Relaxed structures: Pm-3m LaAlO3(100) on Pnma Cs2S(100)

8 cells of LaAlO3(100) on 2 of Cs2S(100), with [01-1] along [001]; the film is strained by +0.3% and −2.5% in the plane and +1.0% along its normal. The learned potential PET-MAD placed the film on the substrate, for up to three pairs of terminations. DFT then relaxed up to 6 Å on each side of the interface, with the rest of the substrate held and the rest of the film rigid, and the same atoms of each slab alone.

The interface (40 Al, 40 Cs, 40 La, 120 O and 20 S atoms), relaxed in r2SCAN+rVV10:
260
Lattice="0 10.4148 0 -10.7079 0 0 0 0 53.76" pbc="T T F"
Cs -9.362 7.256 6.788
Cs -4.008 7.256 6.788
Cs -9.373 1.041 7.125
Cs -4.019 1.041 7.125
S -6.7 9.224 8.194
S -1.347 9.224 8.194
S -9.369 4.094 8.444
S -4.015 4.094 8.444
Cs -6.689 5.867 9.328
Cs -1.335 5.867 9.328
Cs -6.691 1.847 10.139
Cs -1.337 1.847 10.139
Cs -9.366 8.659 10.684
Cs -4.012 8.659 10.684
Cs -9.366 4.43 11.866
Cs -4.012 4.43 11.866
S -9.369 1.16 12.591
S -4.016 1.16 12.591
S -6.692 6.367 12.724
S -1.339 6.367 12.724
Cs -6.692 9.656 13.519
Cs -1.339 9.656 13.519
Cs -6.692 3.384 14.555
Cs -1.339 3.384 14.555
Cs -9.369 7.031 14.994
Cs -4.016 7.031 14.994
Cs -9.369 0.759 16.03
Cs -4.016 0.759 16.03
S -9.369 4.048 16.826
S -4.016 4.048 16.826
S -6.692 9.255 16.958
S -1.339 9.255 16.958
Cs -6.692 5.966 17.754
Cs -1.339 5.966 17.754
Cs -6.692 1.823 18.79
Cs -1.339 1.823 18.79
Cs -9.369 8.592 19.229
Cs -4.016 8.592 19.229
Cs -9.369 4.449 20.265
Cs -4.016 4.449 20.265
S -9.369 1.16 21.06
S -4.016 1.16 21.06
S -6.692 6.367 21.193
S -1.339 6.367 21.193
Cs -6.618 9.605 21.688
Cs -1.521 9.497 22.161
Cs -0.901 3.162 23.118
Cs -7.023 3.16 23.194
Cs -4.304 6.683 23.672
Cs -9.276 10.37 24.079
Cs -8.53 6.624 24.189
Cs -4.029 1.053 24.5
S -6.225 9.027 24.935
S -9.395 2.677 25.782
S -1.396 10.056 25.883
S -6.285 5.014 26.046
Cs -6.172 1.892 27.314
Cs -3.324 4.534 27.349
Cs -0.673 7.108 27.291
Cs -8.711 9.787 27.426
O -8.561 6.942 27.838
O -3.203 1.744 27.859
La -0.769 1.994 27.924
O -0.498 4.325 27.888
La -6.242 7.285 27.884
La -8.79 4.567 27.955
O -5.787 9.568 27.98
La -3.468 9.852 28.044
O -7.385 3.225 29.644
O -4.715 5.859 29.584
O -2.045 8.409 29.572
O -1.952 0.512 29.735
O -10.093 0.625 29.66
Al -3.367 1.95 29.739
O -9.945 3.129 29.744
Al -0.682 4.521 29.726
O -7.288 5.756 29.736
Al -8.729 7.122 29.733
O -4.595 8.359 29.844
Al -6.035 9.74 29.787
O -7.383 0.6 29.879
O -4.622 0.575 29.927
O -1.928 3.127 29.862
O -4.677 3.233 29.86
Al -5.972 4.486 29.913
O -9.975 5.744 29.875
O -2.02 5.795 29.868
O -10.057 8.404 29.855
O -7.318 8.357 29.868
Al -0.644 9.652 29.938
Al -8.663 1.857 29.967
Al -3.313 7.056 29.961
O -8.696 1.889 31.749
La -5.962 1.862 31.673
O -3.283 1.878 31.708
La -0.677 1.9 31.708
La -3.279 4.446 31.682
La -8.698 4.508 31.709
O -6.009 4.51 31.72
O -0.623 4.452 31.701
La -0.607 7.034 31.677
O -8.658 7.068 31.702
La -6.031 7.112 31.696
O -3.313 7.077 31.749
La -8.649 9.649 31.682
O -6.008 9.681 31.714
La -3.357 9.714 31.739
O -0.693 9.675 31.73
O -9.998 0.546 33.616
O -7.318 0.589 33.626
O -4.642 0.557 33.604
O -1.968 0.592 33.633
Al -8.675 1.871 33.631
Al -3.32 1.879 33.623
O -10.035 3.157 33.636
O -7.352 3.196 33.621
O -4.676 3.156 33.61
O -2 3.196 33.619
Al -5.996 4.48 33.625
Al -0.642 4.475 33.626
O -9.994 5.76 33.607
O -7.322 5.8 33.63
O -4.639 5.759 33.629
O -1.955 5.791 33.622
Al -8.675 7.081 33.622
Al -3.318 7.075 33.633
O -10.033 8.358 33.611
O -7.359 8.402 33.613
O -4.682 8.37 33.621
O -2.005 8.398 33.642
Al -6.006 9.689 33.623
Al -0.647 9.677 33.629
O -8.676 1.873 35.526
La -5.999 1.873 35.526
O -3.322 1.873 35.526
La -0.645 1.873 35.526
La -8.676 4.477 35.526
O -5.999 4.477 35.526
La -3.322 4.477 35.526
O -0.645 4.477 35.526
O -8.676 7.08 35.526
La -5.999 7.08 35.526
O -3.322 7.08 35.526
La -0.645 7.08 35.526
La -8.676 9.684 35.526
O -5.999 9.684 35.526
La -3.322 9.684 35.526
O -0.645 9.684 35.526
O -10.014 0.571 37.432
O -7.337 0.571 37.432
O -4.66 0.571 37.432
O -1.983 0.571 37.432
Al -8.676 1.873 37.432
Al -3.322 1.873 37.432
O -10.014 3.175 37.432
O -7.337 3.175 37.432
O -4.66 3.175 37.432
O -1.983 3.175 37.432
Al -5.999 4.477 37.432
Al -0.645 4.477 37.432
O -10.014 5.778 37.432
O -7.337 5.778 37.432
O -4.66 5.778 37.432
O -1.983 5.778 37.432
Al -8.676 7.08 37.432
Al -3.322 7.08 37.432
O -10.014 8.382 37.432
O -7.337 8.382 37.432
O -4.66 8.382 37.432
O -1.983 8.382 37.432
Al -5.999 9.684 37.432
Al -0.645 9.684 37.432
O -8.676 1.873 39.338
La -5.999 1.873 39.338
O -3.322 1.873 39.338
La -0.645 1.873 39.338
La -8.676 4.477 39.338
O -5.999 4.477 39.338
La -3.322 4.477 39.338
O -0.645 4.477 39.338
O -8.676 7.08 39.338
La -5.999 7.08 39.338
O -3.322 7.08 39.338
La -0.645 7.08 39.338
La -8.676 9.684 39.338
O -5.999 9.684 39.338
La -3.322 9.684 39.338
O -0.645 9.684 39.338
O -10.014 0.571 41.243
O -7.337 0.571 41.243
O -4.66 0.571 41.243
O -1.983 0.571 41.243
Al -8.676 1.873 41.243
Al -3.322 1.873 41.243
O -10.014 3.175 41.243
O -7.337 3.175 41.243
O -4.66 3.175 41.243
O -1.983 3.175 41.243
Al -5.999 4.477 41.243
Al -0.645 4.477 41.243
O -10.014 5.778 41.243
O -7.337 5.778 41.243
O -4.66 5.778 41.243
O -1.983 5.778 41.243
Al -8.676 7.08 41.243
Al -3.322 7.08 41.243
O -10.014 8.382 41.243
O -7.337 8.382 41.243
O -4.66 8.382 41.243
O -1.983 8.382 41.243
Al -5.999 9.684 41.243
Al -0.645 9.684 41.243
O -8.635 1.845 43.147
La -6.029 1.904 43.143
O -3.363 1.901 43.133
O -5.959 4.449 43.147
La -3.35 4.508 43.143
O -0.688 4.504 43.133
O -8.717 7.109 43.133
O -3.281 7.053 43.147
La -0.675 7.111 43.143
La -8.704 9.715 43.143
O -6.042 9.712 43.133
O -0.605 9.656 43.147
La -0.616 1.848 43.175
La -8.646 4.452 43.177
La -5.97 7.055 43.175
La -3.292 9.66 43.177
O -2.009 0.594 44.868
Al -3.291 1.829 44.947
O -10.042 3.196 44.867
Al -0.614 4.433 44.946
O -7.363 5.802 44.868
Al -8.645 7.037 44.947
O -4.689 8.403 44.867
Al -5.968 9.64 44.946
O -9.966 0.535 44.984
O -7.29 3.14 44.985
O -4.612 5.742 44.984
O -1.936 8.348 44.985
O -7.277 0.522 45.12
Al -8.768 1.979 45.128
O -4.602 3.123 45.12
Al -6.09 4.583 45.128
O -1.923 5.729 45.12
Al -3.414 7.186 45.128
O -9.956 8.331 45.12
Al -0.736 9.79 45.128
O -4.716 0.61 45.313
O -2.041 3.217 45.316
O -10.07 5.818 45.313
O -7.395 8.424 45.316
La -6.24 2.09 46.783
La -3.563 4.694 46.783
La -0.886 7.298 46.783
La -8.917 9.901 46.783
O -8.487 1.702 46.988
O -5.81 4.305 46.988
O -3.133 6.91 46.988
O -0.456 9.513 46.988

The strained slab of Pm-3m LaAlO3(100) alone (40 Al, 40 La and 120 O atoms), relaxed in r2SCAN+rVV10:
200
Lattice="0 10.4148 0 -10.7079 0 0 0 0 33.6" pbc="T T F"
O -3.119 1.658 7.211
O -0.442 4.262 7.211
O -8.473 6.866 7.211
O -5.796 9.47 7.211
La -0.867 2.039 7.454
La -8.898 4.643 7.454
La -6.221 7.247 7.454
La -3.544 9.851 7.454
O -10.094 0.606 8.926
O -7.417 3.209 8.926
O -4.74 5.813 8.926
O -2.063 8.417 8.926
O -1.935 0.502 9.104
Al -3.419 1.956 9.072
O -9.966 3.106 9.104
Al -0.742 4.559 9.072
O -7.289 5.709 9.104
Al -8.773 7.163 9.072
O -4.612 8.313 9.104
Al -6.096 9.767 9.072
O -4.62 0.516 9.217
O -1.943 3.12 9.217
O -9.974 5.724 9.217
O -7.297 8.328 9.217
O -7.375 0.576 9.324
Al -8.655 1.812 9.278
O -4.698 3.18 9.324
Al -5.979 4.416 9.278
O -2.021 5.783 9.324
Al -3.302 7.02 9.278
O -10.052 8.387 9.324
Al -0.625 9.624 9.278
La -5.978 1.825 11.042
La -3.301 4.429 11.042
La -0.624 7.033 11.042
La -8.655 9.636 11.042
O -3.289 1.825 11.059
O -8.726 1.879 11.088
La -0.679 1.879 11.091
O -0.612 4.429 11.059
La -8.71 4.483 11.091
O -6.048 4.483 11.088
O -8.643 7.033 11.059
La -6.033 7.086 11.091
O -3.371 7.086 11.088
O -5.966 9.636 11.059
La -3.356 9.69 11.091
O -0.695 9.69 11.088
O -10.022 0.547 12.98
O -7.342 0.548 12.972
O -4.667 0.553 12.968
O -1.993 0.553 13.005
Al -8.683 1.849 12.987
Al -3.329 1.855 12.98
O -10.024 3.156 13.005
O -7.345 3.151 12.98
O -4.665 3.151 12.972
O -1.99 3.156 12.968
Al -6.006 4.453 12.987
Al -0.652 4.458 12.98
O -10.021 5.76 12.968
O -7.347 5.76 13.005
O -4.668 5.755 12.98
O -1.988 5.755 12.972
Al -8.683 7.062 12.98
Al -3.329 7.057 12.987
O -10.019 8.359 12.972
O -7.344 8.364 12.968
O -4.67 8.364 13.005
O -1.991 8.358 12.98
Al -6.006 9.666 12.98
Al -0.652 9.661 12.987
O -8.683 1.852 14.886
La -6.006 1.852 14.886
O -3.329 1.852 14.886
La -0.652 1.852 14.886
La -8.683 4.456 14.886
O -6.006 4.456 14.886
La -3.329 4.456 14.886
O -0.652 4.456 14.886
O -8.683 7.059 14.886
La -6.006 7.059 14.886
O -3.329 7.059 14.886
La -0.652 7.059 14.886
La -8.683 9.663 14.886
O -6.006 9.663 14.886
La -3.329 9.663 14.886
O -0.652 9.663 14.886
O -10.021 0.55 16.792
O -7.344 0.55 16.792
O -4.668 0.55 16.792
O -1.99 0.55 16.792
Al -8.683 1.852 16.792
Al -3.329 1.852 16.792
O -10.021 3.154 16.792
O -7.344 3.154 16.792
O -4.668 3.154 16.792
O -1.99 3.154 16.792
Al -6.006 4.456 16.792
Al -0.652 4.456 16.792
O -10.021 5.757 16.792
O -7.344 5.757 16.792
O -4.668 5.757 16.792
O -1.99 5.757 16.792
Al -8.683 7.059 16.792
Al -3.329 7.059 16.792
O -10.021 8.361 16.792
O -7.344 8.361 16.792
O -4.668 8.361 16.792
O -1.99 8.361 16.792
Al -6.006 9.663 16.792
Al -0.652 9.663 16.792
O -8.683 1.852 18.698
La -6.006 1.852 18.698
O -3.329 1.852 18.698
La -0.652 1.852 18.698
La -8.683 4.456 18.698
O -6.006 4.456 18.698
La -3.329 4.456 18.698
O -0.652 4.456 18.698
O -8.683 7.059 18.698
La -6.006 7.059 18.698
O -3.329 7.059 18.698
La -0.652 7.059 18.698
La -8.683 9.663 18.698
O -6.006 9.663 18.698
La -3.329 9.663 18.698
O -0.652 9.663 18.698
O -10.021 0.55 20.603
O -7.344 0.55 20.603
O -4.668 0.55 20.603
O -1.99 0.55 20.603
Al -8.683 1.852 20.603
Al -3.329 1.852 20.603
O -10.021 3.154 20.603
O -7.344 3.154 20.603
O -4.668 3.154 20.603
O -1.99 3.154 20.603
Al -6.006 4.456 20.603
Al -0.652 4.456 20.603
O -10.021 5.757 20.603
O -7.344 5.757 20.603
O -4.668 5.757 20.603
O -1.99 5.757 20.603
Al -8.683 7.059 20.603
Al -3.329 7.059 20.603
O -10.021 8.361 20.603
O -7.344 8.361 20.603
O -4.668 8.361 20.603
O -1.99 8.361 20.603
Al -6.006 9.663 20.603
Al -0.652 9.663 20.603
O -8.642 1.824 22.507
La -0.624 1.827 22.535
La -6.036 1.883 22.503
O -3.37 1.88 22.493
La -8.654 4.431 22.537
O -5.966 4.428 22.507
La -3.357 4.487 22.503
O -0.695 4.483 22.492
La -5.978 7.034 22.535
O -3.288 7.032 22.507
O -8.724 7.088 22.493
La -0.682 7.09 22.503
La -3.3 9.639 22.537
O -0.613 9.635 22.507
La -8.711 9.694 22.503
O -6.049 9.691 22.492
O -2.017 0.573 24.228
O -10.05 3.175 24.227
O -7.371 5.781 24.228
O -4.696 8.382 24.227
O -9.973 0.514 24.344
Al -3.298 1.808 24.306
O -7.298 3.119 24.345
Al -0.621 4.412 24.306
O -4.619 5.721 24.344
Al -8.652 7.016 24.306
O -1.944 8.326 24.345
Al -5.975 9.619 24.306
O -7.284 0.501 24.48
Al -8.775 1.958 24.488
O -4.609 3.102 24.48
Al -6.098 4.562 24.488
O -1.93 5.708 24.48
Al -3.421 7.165 24.488
O -9.963 8.31 24.48
Al -0.744 9.769 24.488
O -4.724 0.589 24.674
O -2.049 3.196 24.676
O -10.078 5.797 24.674
O -7.403 8.403 24.676
La -6.248 2.069 26.143
La -3.571 4.673 26.143
La -0.894 7.277 26.143
La -8.924 9.88 26.143
O -8.494 1.682 26.348
O -5.817 4.284 26.348
O -3.14 6.889 26.348
O -0.463 9.492 26.348

The interface (40 Al, 40 Cs, 40 La, 120 O and 20 S atoms), relaxed in r2SCAN+rVV10:
260
Lattice="0 10.4148 0 -10.7079 0 0 0 0 53.76" pbc="T T F"
Cs -9.362 7.256 6.771
Cs -4.008 7.256 6.771
Cs -9.373 1.041 7.107
Cs -4.019 1.041 7.107
S -6.7 9.224 8.177
S -1.347 9.224 8.177
S -9.369 4.094 8.427
S -4.015 4.094 8.427
Cs -6.689 5.867 9.311
Cs -1.335 5.867 9.311
Cs -6.691 1.847 10.122
Cs -1.337 1.847 10.122
Cs -9.366 8.659 10.666
Cs -4.012 8.659 10.666
Cs -9.366 4.43 11.848
Cs -4.012 4.43 11.848
S -9.369 1.16 12.574
S -4.016 1.16 12.574
S -6.692 6.367 12.706
S -1.339 6.367 12.706
Cs -6.692 9.656 13.502
Cs -1.339 9.656 13.502
Cs -6.692 3.384 14.538
Cs -1.339 3.384 14.538
Cs -9.369 7.031 14.977
Cs -4.016 7.031 14.977
Cs -9.369 0.759 16.013
Cs -4.016 0.759 16.013
S -9.369 4.048 16.809
S -4.016 4.048 16.809
S -6.692 9.255 16.941
S -1.339 9.255 16.941
Cs -6.692 5.966 17.736
Cs -1.339 5.966 17.736
Cs -6.692 1.823 18.773
Cs -1.339 1.823 18.773
Cs -9.369 8.592 19.212
Cs -4.016 8.592 19.212
Cs -9.369 4.449 20.248
Cs -4.016 4.449 20.248
S -9.369 1.16 21.043
S -4.016 1.16 21.043
S -6.692 6.367 21.175
S -1.339 6.367 21.175
Cs -6.686 9.719 21.871
Cs -1.35 9.692 21.924
Cs -6.755 3.246 22.905
Cs -1.406 3.479 22.966
Cs -9.116 6.973 23.345
Cs -4.215 7.075 23.472
Cs -9.632 0.646 24.78
Cs -3.839 0.624 24.866
S -4.276 4.215 25.051
S -9.403 4.065 25.157
S -6.696 9.439 25.176
Cs -0.731 6.58 26.371
Cs -6.88 6.346 26.456
Cs -6.674 2.134 26.657
Cs -1.838 3.077 26.839
S -1.361 9.939 27.046
O -9.423 7.298 28.2
O -4.175 2.102 28.25
La -10.683 8.703 29.396
La -2.814 0.816 29.466
La -5.308 3.41 29.698
O -5.789 6.378 29.713
O -6.078 0.992 29.847
O -0.36 1.304 29.794
O -8.458 3.735 29.772
O -2.84 3.962 29.818
La -8.338 6.236 29.835
O -0.681 6.234 29.8
O -3.278 8.886 29.791
O -8.281 9.192 29.845
La -3.068 6.399 30.038
La -5.81 8.985 29.964
La -8.453 1.181 30.066
La -0.39 3.766 30.063
O -4.277 2.307 31.552
O -9.664 7.548 31.554
Al -0.437 1.114 31.715
Al -3.037 3.735 31.748
Al -8.377 3.763 31.746
O -4.494 4.934 31.674
O -9.86 4.977 31.733
Al -5.766 6.306 31.707
Al -0.42 6.393 31.735
O -6.995 7.75 31.73
O -1.685 7.751 31.746
Al -8.45 8.964 31.747
Al -3.087 8.978 31.719
O -9.88 10.177 31.719
O -1.902 10.394 31.735
Al -5.768 1.127 31.758
O -9.665 2.377 31.804
O -6.987 2.539 31.763
O -1.591 2.584 31.822
O -7.187 5.15 31.84
O -4.343 7.533 31.784
O -4.591 10.113 31.768
O -1.819 5.151 31.927
O -7.215 10.351 31.955
La -3.089 1.147 33.643
La -0.429 8.975 33.639
O -0.401 1.13 33.661
La -8.457 1.153 33.713
O -5.69 1.202 33.66
O -3.158 3.71 33.653
O -8.451 3.752 33.673
La -5.767 3.762 33.667
La -0.393 3.752 33.7
O -5.738 6.35 33.661
La -8.442 6.359 33.682
La -3.096 6.367 33.703
O -0.337 6.414 33.651
O -8.511 8.894 33.654
La -5.758 8.949 33.681
O -3.096 8.963 33.658
Al -5.764 1.15 35.576
Al -0.41 1.15 35.576
O -9.78 2.452 35.576
O -7.103 2.452 35.576
O -4.426 2.452 35.576
O -1.748 2.452 35.576
Al -8.441 3.753 35.576
Al -3.087 3.753 35.576
O -9.78 5.055 35.576
O -7.103 5.055 35.576
O -4.426 5.055 35.576
O -1.748 5.055 35.576
Al -5.764 6.357 35.576
Al -0.41 6.357 35.576
O -9.78 7.659 35.576
O -7.103 7.659 35.576
O -4.426 7.659 35.576
O -1.748 7.659 35.576
Al -8.441 8.961 35.576
Al -3.087 8.961 35.576
O -9.78 10.263 35.576
O -7.103 10.263 35.576
O -4.426 10.263 35.576
O -1.748 10.263 35.576
La -8.441 1.15 37.482
O -5.764 1.15 37.482
La -3.087 1.15 37.482
O -0.41 1.15 37.482
O -8.441 3.753 37.482
La -5.764 3.753 37.482
O -3.087 3.753 37.482
La -0.41 3.753 37.482
La -8.441 6.357 37.482
O -5.764 6.357 37.482
La -3.087 6.357 37.482
O -0.41 6.357 37.482
O -8.441 8.961 37.482
La -5.764 8.961 37.482
O -3.087 8.961 37.482
La -0.41 8.961 37.482
Al -5.764 1.15 39.388
Al -0.41 1.15 39.388
O -9.78 2.452 39.388
O -7.103 2.452 39.388
O -4.426 2.452 39.388
O -1.748 2.452 39.388
Al -8.441 3.753 39.388
Al -3.087 3.753 39.388
O -9.78 5.055 39.388
O -7.103 5.055 39.388
O -4.426 5.055 39.388
O -1.748 5.055 39.388
Al -5.764 6.357 39.388
Al -0.41 6.357 39.388
O -9.78 7.659 39.388
O -7.103 7.659 39.388
O -4.426 7.659 39.388
O -1.748 7.659 39.388
Al -8.441 8.961 39.388
Al -3.087 8.961 39.388
O -9.78 10.263 39.388
O -7.103 10.263 39.388
O -4.426 10.263 39.388
O -1.748 10.263 39.388
La -8.441 1.15 41.293
O -5.764 1.15 41.293
La -3.087 1.15 41.293
O -0.41 1.15 41.293
O -8.441 3.753 41.293
La -5.764 3.753 41.293
O -3.087 3.753 41.293
La -0.41 3.753 41.293
La -8.441 6.357 41.293
O -5.764 6.357 41.293
La -3.087 6.357 41.293
O -0.41 6.357 41.293
O -8.441 8.961 41.293
La -5.764 8.961 41.293
O -3.087 8.961 41.293
La -0.41 8.961 41.293
O -4.423 2.449 43.067
O -9.777 7.656 43.067
Al -5.746 1.164 43.189
Al -0.403 1.154 43.17
O -9.778 2.449 43.156
O -7.116 2.445 43.193
O -1.734 2.457 43.194
Al -8.447 3.746 43.169
Al -3.104 3.736 43.189
O -9.785 5.04 43.186
O -7.101 5.053 43.218
O -4.42 5.067 43.186
Al -5.757 6.362 43.17
Al -0.392 6.372 43.189
O -7.088 7.664 43.194
O -4.424 7.657 43.156
O -1.762 7.652 43.193
Al -8.458 8.944 43.189
Al -3.093 8.953 43.169
O -4.431 10.248 43.186
O -9.774 10.274 43.186
O -1.747 10.261 43.218
O -1.747 5.053 43.295
O -7.101 10.261 43.295
La -3.033 1.107 45.107
La -8.496 1.187 45.109
O -0.363 1.182 45.093
O -5.597 1.293 45.09
O -3.253 3.606 45.09
O -8.487 3.718 45.093
La -0.357 3.721 45.107
La -5.817 3.8 45.108
La -8.387 6.314 45.107
O -5.717 6.389 45.093
La -3.142 6.395 45.109
O -0.243 6.5 45.09
O -8.607 8.813 45.09
La -5.711 8.929 45.107
O -3.133 8.925 45.093
La -0.464 9.007 45.108
O -1.747 5.055 46.733
O -7.101 10.262 46.733
Al -5.882 1.041 46.855
Al -2.967 3.864 46.855
O -7.101 5.054 46.888
Al -0.528 6.249 46.855
Al -8.322 9.071 46.855
O -1.747 10.262 46.888
O -4.397 0.045 47.021
Al -0.43 1.13 46.954
O -1.909 2.426 47.006
O -9.778 2.451 46.995
O -6.942 2.476 47.005
Al -8.42 3.774 46.953
O -4.453 4.861 47.021
O -9.751 5.252 47.021
Al -5.784 6.337 46.954
O -7.263 7.633 47.006
O -4.425 7.659 46.995
O -1.588 7.684 47.005
Al -3.066 8.982 46.953
O -9.807 10.068 47.021

The strained slab of Pm-3m LaAlO3(100) alone (40 Al, 40 La and 120 O atoms), relaxed in r2SCAN+rVV10:
200
Lattice="0 10.4148 0 -10.7079 0 0 0 0 32" pbc="T T F"
O -4.448 2.503 6.7
O -9.804 7.713 6.7
O -0.416 1.173 8.008
La -3.203 1.301 8.004
La -5.708 3.708 7.997
O -8.414 3.766 8.007
O -5.768 6.381 8.008
La -8.56 6.511 8.002
La -0.357 8.918 7.998
O -3.059 8.974 8.007
O -6.049 0.952 8.169
O -2.804 4.007 8.17
O -0.693 6.158 8.169
O -8.157 9.213 8.17
La -8.433 1.176 8.278
La -0.437 3.796 8.296
La -3.08 6.384 8.278
La -5.791 9.003 8.296
O -4.477 2.528 9.818
O -9.831 7.736 9.818
Al -0.439 1.146 9.972
Al -5.784 1.169 10.04
O -7.169 2.426 10.05
O -1.786 2.434 10.023
O -9.825 2.523 9.996
Al -8.414 3.814 9.971
Al -3.07 3.792 10.041
O -9.74 5.126 9.986
O -4.368 5.138 10.016
Al -5.793 6.353 9.971
Al -0.43 6.376 10.04
O -7.139 7.642 10.023
O -1.815 7.633 10.05
O -4.471 7.73 9.996
Al -8.424 8.999 10.041
Al -3.06 9.022 9.971
O -9.722 10.345 10.015
O -4.386 10.333 9.985
O -7.049 5.029 10.091
O -1.695 10.237 10.091
O -1.699 5.033 10.302
O -7.053 10.241 10.302
O -5.67 1.248 11.935
La -3.075 1.165 11.939
O -0.384 1.193 11.937
O -3.178 3.708 11.936
O -8.475 3.772 11.937
La -5.768 3.787 11.937
La -8.429 6.372 11.939
O -5.738 6.4 11.937
O -0.316 6.455 11.935
O -8.532 8.915 11.936
O -3.121 8.98 11.937
La -0.414 8.994 11.938
La -8.457 1.186 11.962
La -0.387 3.765 11.972
La -3.103 6.393 11.962
La -5.741 8.972 11.972
Al -5.763 1.176 13.852
Al -0.409 1.176 13.852
O -9.778 2.478 13.852
O -7.101 2.478 13.852
O -4.424 2.478 13.852
O -1.747 2.478 13.852
Al -8.44 3.779 13.852
Al -3.086 3.779 13.852
O -9.778 5.081 13.852
O -7.101 5.081 13.852
O -4.424 5.081 13.852
O -1.747 5.081 13.852
Al -5.763 6.383 13.852
Al -0.409 6.383 13.852
O -9.778 7.685 13.852
O -7.101 7.685 13.852
O -4.424 7.685 13.852
O -1.747 7.685 13.852
Al -8.44 8.987 13.852
Al -3.086 8.987 13.852
O -9.778 10.289 13.852
O -7.101 10.289 13.852
O -4.424 10.289 13.852
O -1.747 10.289 13.852
La -8.44 1.176 15.758
O -5.763 1.176 15.758
La -3.086 1.176 15.758
O -0.409 1.176 15.758
O -8.44 3.779 15.758
La -5.763 3.779 15.758
O -3.086 3.779 15.758
La -0.409 3.779 15.758
La -8.44 6.383 15.758
O -5.763 6.383 15.758
La -3.086 6.383 15.758
O -0.409 6.383 15.758
O -8.44 8.987 15.758
La -5.763 8.987 15.758
O -3.086 8.987 15.758
La -0.409 8.987 15.758
Al -5.763 1.176 17.663
Al -0.409 1.176 17.663
O -9.778 2.478 17.663
O -7.101 2.478 17.663
O -4.424 2.478 17.663
O -1.747 2.478 17.663
Al -8.44 3.779 17.663
Al -3.086 3.779 17.663
O -9.778 5.081 17.663
O -7.101 5.081 17.663
O -4.424 5.081 17.663
O -1.747 5.081 17.663
Al -5.763 6.383 17.663
Al -0.409 6.383 17.663
O -9.778 7.685 17.663
O -7.101 7.685 17.663
O -4.424 7.685 17.663
O -1.747 7.685 17.663
Al -8.44 8.987 17.663
Al -3.086 8.987 17.663
O -9.778 10.289 17.663
O -7.101 10.289 17.663
O -4.424 10.289 17.663
O -1.747 10.289 17.663
La -8.44 1.176 19.569
O -5.763 1.176 19.569
La -3.086 1.176 19.569
O -0.409 1.176 19.569
O -8.44 3.779 19.569
La -5.763 3.779 19.569
O -3.086 3.779 19.569
La -0.409 3.779 19.569
La -8.44 6.383 19.569
O -5.763 6.383 19.569
La -3.086 6.383 19.569
O -0.409 6.383 19.569
O -8.44 8.987 19.569
La -5.763 8.987 19.569
O -3.086 8.987 19.569
La -0.409 8.987 19.569
O -4.421 2.475 21.343
O -9.775 7.682 21.343
Al -0.401 1.18 21.445
O -9.776 2.475 21.431
Al -8.446 3.772 21.445
Al -5.755 6.388 21.445
O -4.422 7.683 21.431
Al -3.092 8.979 21.445
Al -5.745 1.19 21.465
O -7.115 2.471 21.469
O -1.733 2.482 21.47
Al -3.102 3.763 21.465
O -9.783 5.066 21.462
O -7.1 5.079 21.494
O -4.419 5.093 21.461
Al -0.391 6.398 21.465
O -7.087 7.69 21.47
O -1.761 7.678 21.469
Al -8.456 8.97 21.465
O -9.773 10.3 21.461
O -4.429 10.274 21.462
O -1.746 10.287 21.494
O -1.746 5.079 21.571
O -7.1 10.287 21.571
La -3.032 1.133 23.383
La -8.495 1.213 23.385
O -0.362 1.208 23.369
O -5.596 1.319 23.365
O -3.252 3.632 23.366
O -8.486 3.744 23.368
La -0.356 3.747 23.383
La -5.816 3.826 23.384
La -8.386 6.34 23.383
O -5.716 6.415 23.369
La -3.141 6.421 23.385
O -0.242 6.526 23.365
O -8.606 8.839 23.366
La -5.71 8.955 23.383
O -3.132 8.951 23.368
La -0.462 9.033 23.384
O -1.746 5.081 25.009
O -7.1 10.288 25.009
Al -5.881 1.067 25.131
Al -2.966 3.89 25.131
Al -0.527 6.275 25.131
Al -8.32 9.097 25.131
Al -0.428 1.156 25.229
Al -8.418 3.8 25.229
O -7.1 5.08 25.164
Al -5.782 6.363 25.229
Al -3.065 9.008 25.229
O -1.746 10.288 25.164
O -4.395 0.071 25.297
O -9.777 2.477 25.271
O -6.941 2.502 25.28
O -1.908 2.452 25.282
O -4.452 4.887 25.297
O -9.749 5.278 25.297
O -7.262 7.659 25.282
O -4.423 7.685 25.271
O -1.587 7.71 25.28
O -9.806 10.094 25.297
